Relaxed structures from a DFT study of the gas-phase reaction CH3CH2OH + Si(O)(OSiH3)3 → CH3CHOH + Si(OH)(OSiH3)3; second reactant: a molecular model of a non-bridging oxygen, surface modeled: silica

They can include metastable forms and fragments. Learned potentials proposed many of the starting structures.

A free molecule (2 C, 5 H and 1 O atoms, doublet), relaxed in ωB97X-D3(BJ):
8
pbc="F F F"
C 0.856 -0.312 -0.277
H 1.57 0.023 0.494
H 0.768 -1.414 -0.181
H 1.285 -0.094 -1.267
C -0.454 0.373 -0.116
H -1.165 0.445 -0.95
O -0.997 0.277 1.145
H -1.862 0.701 1.151

The products' complex (2 C, 15 H, 5 O and 4 Si atoms, doublet), relaxed in ωB97X-D3(BJ):
26
pbc="F F F"
C -2.341 2.583 1.691
H -2.878 3.245 0.996
H -1.379 3.052 1.953
H -2.936 2.512 2.623
C -2.125 1.243 1.079
H -2.917 0.761 0.488
H -0.887 1.297 -0.699
O -1.32 0.404 1.802
H -1.286 -0.464 1.365
O -0.262 0.872 -1.312
Si 0.49 -0.452 -0.748
O -0.601 -1.523 -0.147
Si -0.947 -3.074 -0.605
H -2.007 -3.56 0.312
H 0.259 -3.929 -0.48
H -1.439 -3.101 -2.003
O 1.248 -1.186 -1.974
Si 2.674 -1.017 -2.778
H 2.402 -1.039 -4.235
H 3.318 0.268 -2.404
H 3.569 -2.146 -2.423
O 1.554 -0.101 0.42
Si 1.866 1.075 1.526
H 1.052 2.284 1.246
H 3.305 1.424 1.417
H 1.588 0.571 2.891

The reactants' complex (2 C, 15 H, 5 O and 4 Si atoms, doublet), relaxed in ωB97X-D3(BJ):
26
pbc="F F F"
C -2.277 -0.786 -1.91
H -2.381 -1.058 -2.971
H -1.772 0.188 -1.844
H -3.283 -0.683 -1.475
C -1.482 -1.848 -1.177
H -2.005 -2.819 -1.214
H -0.486 -1.981 -1.63
O -1.332 -1.444 0.194
H -1.032 -2.201 0.714
O 0.993 -1.573 0.763
Si 0.942 0.086 0.655
O 0.646 0.594 -0.854
Si 1.372 0.62 -2.324
H 2.708 1.258 -2.235
H 0.502 1.396 -3.241
H 1.52 -0.764 -2.844
O -0.089 0.78 1.684
Si -1.698 1.075 1.864
H -2.364 -0.063 2.54
H -1.813 2.28 2.725
H -2.34 1.35 0.557
O 2.453 0.508 1.077
Si 3.141 1.132 2.436
H 2.692 0.38 3.635
H 2.771 2.562 2.584
H 4.612 1.011 2.291
